Relaxed crystal structures

AsI3 (P63), relaxed in r2SCAN+D4:
{"group": "P6_3", "cell": {"a": 7.252, "c": 7.336}, "sites": [["As", "2b", "1/3", "2/3", 0.175], ["I", "6c", 0.3106, -0.0242, 0.0196]]}

AsI3 (P-3), relaxed in r2SCAN+D4:
{"group": "P-3", "cell": {"a": 7.239, "c": 7.1}, "sites": [["As", "2d", "1/3", "2/3", 0.9265], ["I", "6g", 0.0156, 0.6696, 0.7497]]}

AsI3 (R-3), relaxed in r2SCAN+D4:
{"group": "R-3", "cell": {"a": 7.206, "c": 21.455}, "sites": [["As", "6c", 0, 0, 0.1432], ["I", "18f", 0.3234, 0.3202, 0.0843]]}

AsI3 (C2/c), relaxed in r2SCAN+D4:
{"group": "C2/c", "cell": {"a": 8.555, "b": 11.955, "c": 13.158, "beta": 108.24}, "sites": [["As", "8f", 0.5413, 0.147, 0.4189], ["I", "8f", 0.2607, 0.1312, 0.2603], ["I", "8f", 0.4195, 0.1257, 0.5793], ["I", "8f", 0.5716, 0.368, 0.424]]}

AsI3 (P-1), relaxed in r2SCAN+D4:
{"group": "P-1", "cell": {"a": 7.237, "b": 7.235, "c": 7.5, "alpha": 99.73, "beta": 71.22, "gamma": 120.02}, "sites": [["As", "2i", 0.3562, 0.6649, 0.9295], ["I", "2i", 0.095, 0.6584, 0.7481], ["I", "2i", 0.4136, 0.3428, 0.7545], ["I", "2i", 0.7331, 0.9817, 0.747]]}

AsI3 (P212121), relaxed in r2SCAN+D4:
{"group": "P2_12_12_1", "cell": {"a": 4.398, "b": 11.258, "c": 13.288}, "sites": [["As", "4a", -0.0073, 0.1997, 0.2883], ["I", "4a", 0.2017, 0.2975, 0.8829], ["I", "4a", 0.2481, 0.4871, 0.6339], ["I", "4a", 0.2043, 0.1386, 0.6135]]}

AsI3 (P-1), relaxed in r2SCAN+D4:
{"group": "P-1", "cell": {"a": 7.397, "b": 12.525, "c": 7.931, "alpha": 58.6, "beta": 89.31, "gamma": 90.12}, "sites": [["As", "2i", 0.0562, 0.8222, 0.0257], ["As", "2i", 0.5558, 0.6593, 0.0182], ["I", "2i", 0.3313, 0.9119, 0.7599], ["I", "2i", 0.1731, 0.5914, 0.2496], ["I", "2i", 0.1588, 0.9073, 0.2548], ["I", "2i", 0.8265, 0.7483, 0.7528], ["I", "2i", 0.6788, 0.7386, 0.2519], ["I", "2i", 0.6613, 0.4236, 0.2427]]}

AsI3 (Fdd2), relaxed in r2SCAN+D4:
{"group": "Fdd2", "cell": {"a": 24.955, "b": 8.475, "c": 11.983}, "sites": [["As", "16b", 0.5839, 0.0484, 0.021], ["I", "16b", 0.6621, 0.2605, 0.0048], ["I", "16b", 0.5849, 0.0095, 0.242], ["I", "16b", 0.5019, 0.2477, 0.0045]]}

AsI3 (P21/c), relaxed in r2SCAN+D4:
{"group": "P2_1/a", "cell": {"a": 7.488, "b": 12.497, "c": 7.21, "beta": 109.13}, "sites": [["As", "4e", 0.0722, 0.8325, 0.037], ["I", "4e", 0.2501, 0.8332, 0.7744], ["I", "4e", 0.2591, 0.6761, 0.2648], ["I", "4e", 0.2434, 0.9962, 0.2565]]}

AsI3 (P-1), relaxed in r2SCAN+D4:
{"group": "P-1", "cell": {"a": 4.29, "b": 11.319, "c": 7.951, "alpha": 59.65, "beta": 103.77, "gamma": 100.01}, "sites": [["As", "2i", 0.466, 0.1865, 0.0291], ["I", "2i", 0.5788, 0.2993, 0.2504], ["I", "2i", 0.8543, 0.9822, 0.2482], ["I", "2i", 0.8107, 0.3585, 0.7504]]}
